Relaxed surfaces of RaPtSi3 (I4mm)

Miller indices refer to the conventional cell with roughly a = 4.5 Å, c = 10.2 Å. A slab's termination, or an adsorbate's site, needn't be the most stable one. Unless it was free, the lattice is the bulk crystal's, which may come from another functional.

A (103) slab (6 Pt, 6 Ra and 18 Si atoms), relaxed in r2SCAN with the first 10 atoms held:
30
Lattice="4.4664 0 0 -2.2332 8.4848 0 0 0 30.9937" pbc="T T F"
Si 0 2.996 13.441
Si 0 0.413 13.758
Ra 0 6.376 14.152
Pt 2.233 3.636 14.265
Si 2.233 1.233 14.812
Si 2.233 7.954 16.182
Si 2.233 5.372 16.498
Ra 0 2.85 16.893
Pt 2.233 0.11 17.006
Si 0 6.191 17.552
Si 2.234 1.442 8.234
Si -0.003 7.583 8.307
Ra 2.233 4.935 8.38
Pt 0.001 2.216 9.089
Si 2.232 8.293 9.286
Si 0.001 6.484 10.648
Si 0.001 3.949 10.864
Pt 2.234 7.101 11.45
Ra 2.233 1.373 11.503
Si 2.233 4.714 12.002
Si 2.234 4.37 19.067
Si 2.233 1.82 19.246
Ra 2.233 7.811 19.51
Pt 0 5.115 19.866
Si 0 2.716 20.257
Si 2.234 0.79 21.663
Si 0 6.777 21.755
Pt 0 1.4 22.267
Ra 2.234 4.188 22.641
Si 2.226 7.605 22.964

A (103) slab (12 Pt, 12 Ra and 36 Si atoms), relaxed in r2SCAN with the first 28 atoms held:
60
Lattice="8.7737 0 0 2.2737 8.6386 0 0 0 32.364" pbc="T T F"
Si 4.034 3.557 13.441
Si 5.171 7.876 13.441
Si 1.537 4.214 13.758
Si 2.674 8.533 13.758
Ra 7.303 2.696 14.152
Ra 8.44 7.016 14.152
Pt 4.085 1.234 14.265
Pt 5.222 5.553 14.265
Si 1.76 1.846 14.812
Si 2.897 6.165 14.812
Si 8.26 0.135 16.182
Si 9.397 4.454 16.182
Si 5.763 0.792 16.498
Si 6.9 5.112 16.498
Ra 3.893 3.594 16.893
Ra 5.029 7.913 16.893
Pt 0.674 2.132 17.006
Pt 1.811 6.451 17.006
Si 7.124 2.744 17.552
Si 8.26 7.063 17.552
Si 4.85 1.033 18.923
Si 5.987 5.352 18.923
Si 2.353 1.69 19.239
Si 3.489 6.009 19.239
Ra 8.119 0.172 19.633
Ra 9.256 4.492 19.633
Pt 6.038 3.029 19.747
Pt 7.174 7.349 19.747
Si 1.77 1.851 8.091
Si 8.286 2.467 8.215
Ra 5.278 0.91 8.324
Ra 6.252 5.282 8.465
Si 9.468 6.721 8.546
Si 8.588 0.089 9.234
Pt 3.206 3.447 9.231
Si 9.706 4.338 9.247
Pt 4.492 8.388 9.239
Si 7.384 2.672 10.6
Si 8.469 7.007 10.717
Si 4.954 3.285 10.922
Si 6.068 7.669 10.957
Ra 2.999 6.135 11.347
Pt 7.403 0.377 11.417
Pt 8.518 4.666 11.42
Ra 1.843 1.826 11.536
Si 5.108 0.978 12.019
Si 6.226 5.27 12.02
Si 3.758 3.713 20.273
Si 4.851 7.917 20.293
Si 1.318 2.035 21.653
Si 7.537 2.702 21.717
Si 8.639 6.767 21.938
Pt 2.438 4.044 22.281
Si 2.2 6.417 22.271
Pt 3.573 8.366 22.328
Ra 4.609 1.174 22.65
Ra 5.583 5.475 22.663
Si 8.969 4.515 23.003
Si 8.23 0.957 23.203
Si 7.477 3.005 24.125

A (001) slab (6 Pt, 6 Ra and 18 Si atoms), relaxed in r2SCAN with the first 12 atoms held:
30
Lattice="6.3164 0 0 0 6.3164 0 0 0 31.5393" pbc="T T F"
Ra 3.158 0 13.166
Ra 0 3.158 13.166
Si 0 0 14.403
Si 3.158 3.158 14.403
Si 1.579 1.579 15.738
Si 4.737 1.579 15.738
Si 1.579 4.737 15.738
Si 4.737 4.737 15.738
Pt 3.158 0 16.781
Pt 0 3.158 16.781
Ra 0 0 18.373
Ra 3.158 3.158 18.373
Ra 0 0 8.012
Si 3.158 0 9.377
Si 0 3.158 9.375
Si 1.613 1.614 10.575
Si 4.703 1.614 10.575
Si 1.613 4.703 10.575
Si 4.703 4.703 10.575
Pt 0 0 11.61
Pt 3.158 3.158 11.675
Si 3.158 0 19.569
Si 0 3.158 19.655
Si 1.656 1.502 21.008
Si 4.66 1.502 21.008
Si 1.656 4.815 21.008
Si 4.66 4.815 21.008
Pt 0 0 21.845
Pt 3.158 3.158 21.844
Ra 0 3.158 23.472

A (112) slab (6 Pt, 6 Ra and 18 Si atoms), relaxed in r2SCAN with the first 10 atoms held:
30
Lattice="6.0894 0 0 0 6.3164 0 0 0 30.888" pbc="T T F"
Pt 5.886 0 13.361
Si 4.174 1.579 14.169
Ra 1.157 3.158 14.186
Si 4.174 4.737 14.169
Si 2.214 0 14.827
Pt 4.248 3.158 16.061
Ra 5.609 0 16.886
Si 2.536 1.579 16.87
Si 2.536 4.737 16.87
Si 0.576 3.158 17.527
Ra 4.323 3.158 8.423
Pt 3.09 0 8.548
Si 1.18 1.368 8.971
Si 1.18 4.949 8.971
Si 5.338 0 9.4
Pt 1.413 3.158 10.625
Si 5.775 1.59 11.436
Si 5.775 4.726 11.436
Ra 2.796 0 11.644
Si 3.861 3.158 11.975
Pt 2.595 0 18.823
Ra 3.964 3.158 19.402
Si 0.874 1.505 19.66
Si 0.874 4.811 19.66
Si 4.826 0 20.286
Pt 1.051 3.158 21.497
Si 5.264 1.721 22.141
Si 5.264 4.596 22.141
Si 3.34 3.158 22.539
Ra 2.242 0 22.722

A (100) slab (6 Pt, 6 Ra and 18 Si atoms), relaxed in r2SCAN with the first 10 atoms held:
30
Lattice="4.4664 0 0 0 10.4129 0 0 0 27.086" pbc="T T F"
Si 2.233 2.549 12.426
Pt 0 3.593 12.426
Si 0 6.421 12.426
Si 2.233 7.756 12.426
Ra 0 10.391 12.426
Si 2.233 1.215 14.66
Si 0 2.549 14.66
Ra 2.233 5.185 14.66
Si 0 7.756 14.66
Pt 2.233 8.8 14.66
Ra 0 10.407 7.702
Si 2.233 7.688 7.977
Si 0 6.335 8.091
Si 2.233 2.684 8.173
Pt 0 3.788 8.24
Si 2.233 1.122 10.122
Si 0 7.803 10.14
Pt 2.233 8.862 10.144
Si 0 2.49 10.205
Ra 2.233 5.232 10.31
Ra 0 0.025 16.776
Si 2.233 2.597 16.946
Pt 0 3.656 16.942
Si 2.233 7.697 16.881
Si 0 6.328 16.964
Pt 2.233 8.994 18.846
Si 0 7.89 18.913
Si 2.233 1.129 18.995
Si 0 2.482 19.109
Ra 2.233 5.201 19.384

A (110) slab (20 Pt, 20 Ra and 60 Si atoms), relaxed in r2SCAN with the first 52 atoms held:
100
Lattice="6.3164 0 0 0 20.8258 0 0 0 31.711" pbc="T T F"
Ra 0 0.022 12.697
Pt 3.158 1.613 12.697
Si 0 3.992 12.697
Ra 3.158 5.228 12.697
Pt 0 6.82 12.697
Si 3.158 9.198 12.697
Ra 0 10.435 12.697
Pt 3.158 12.026 12.697
Si 0 14.405 12.697
Ra 3.158 15.641 12.697
Pt 0 17.233 12.697
Si 3.158 19.611 12.697
Si 1.579 2.657 14.276
Si 4.737 2.657 14.276
Si 1.579 7.863 14.276
Si 4.737 7.863 14.276
Si 1.579 13.07 14.276
Si 4.737 13.07 14.276
Si 1.579 18.276 14.276
Si 4.737 18.276 14.276
Ra 3.158 0.022 15.856
Pt 0 1.613 15.856
Si 3.158 3.992 15.856
Ra 0 5.228 15.856
Pt 3.158 6.82 15.856
Si 0 9.198 15.856
Ra 3.158 10.435 15.856
Pt 0 12.026 15.856
Si 3.158 14.405 15.856
Ra 0 15.641 15.856
Pt 3.158 17.233 15.856
Si 0 19.611 15.856
Si 1.579 2.657 17.435
Si 4.737 2.657 17.435
Si 1.579 7.863 17.435
Si 4.737 7.863 17.435
Si 1.579 13.07 17.435
Si 4.737 13.07 17.435
Si 1.579 18.276 17.435
Si 4.737 18.276 17.435
Ra 0 0.022 19.014
Pt 3.158 1.613 19.014
Si 0 3.992 19.014
Ra 3.158 5.228 19.014
Pt 0 6.82 19.014
Si 3.158 9.198 19.014
Ra 0 10.435 19.014
Pt 3.158 12.026 19.014
Si 0 14.405 19.014
Ra 3.158 15.641 19.014
Pt 0 17.233 19.014
Si 3.158 19.611 19.014
Si 1.663 7.916 8.446
Si 4.25 2.447 8.49
Si 1.826 2.475 8.52
Ra 0.061 14.761 8.627
Si 5.185 17.739 8.732
Ra 2.933 20.274 9.13
Ra 6.177 5.192 9.201
Ra 3.276 10.643 9.246
Pt 6.197 1.463 9.573
Si 3.073 4.181 9.62
Si 0.107 9.243 9.616
Si 3.173 14.38 9.705
Pt 3.169 16.833 9.746
Si 6.053 19.743 9.694
Pt 3.063 6.636 9.766
Pt 0.053 11.688 9.944
Si 0.905 17.686 10.404
Si 4.772 7.845 11.048
Si 1.599 2.626 11.1
Si 4.616 2.635 11.079
Si 1.522 7.912 11.136
Si 1.62 13.094 11.143
Si 4.743 13.093 11.149
Si 4.699 18.226 11.157
Si 1.573 2.68 20.562
Si 4.697 2.682 20.568
Si 1.618 7.813 20.554
Si 1.701 13.048 20.632
Si 4.717 13.039 20.611
Si 4.794 18.325 20.575
Si 1.544 18.258 20.663
Si 5.412 7.273 21.307
Pt 6.264 1.275 21.767
Pt 3.253 17.049 21.945
Si 3.143 3.967 22.006
Pt 3.147 6.42 21.965
Si 0.264 9.33 22.017
Pt 0.119 11.876 22.138
Si 3.243 14.594 22.091
Si 6.21 19.656 22.095
Ra 3.04 0.23 22.465
Ra 0.139 15.605 22.51
Ra 3.384 9.861 22.581
Si 1.131 7.326 22.979
Ra 6.255 4.348 23.084
Si 2.066 12.86 23.221
Si 4.491 12.887 23.191
Si 4.653 18.329 23.265
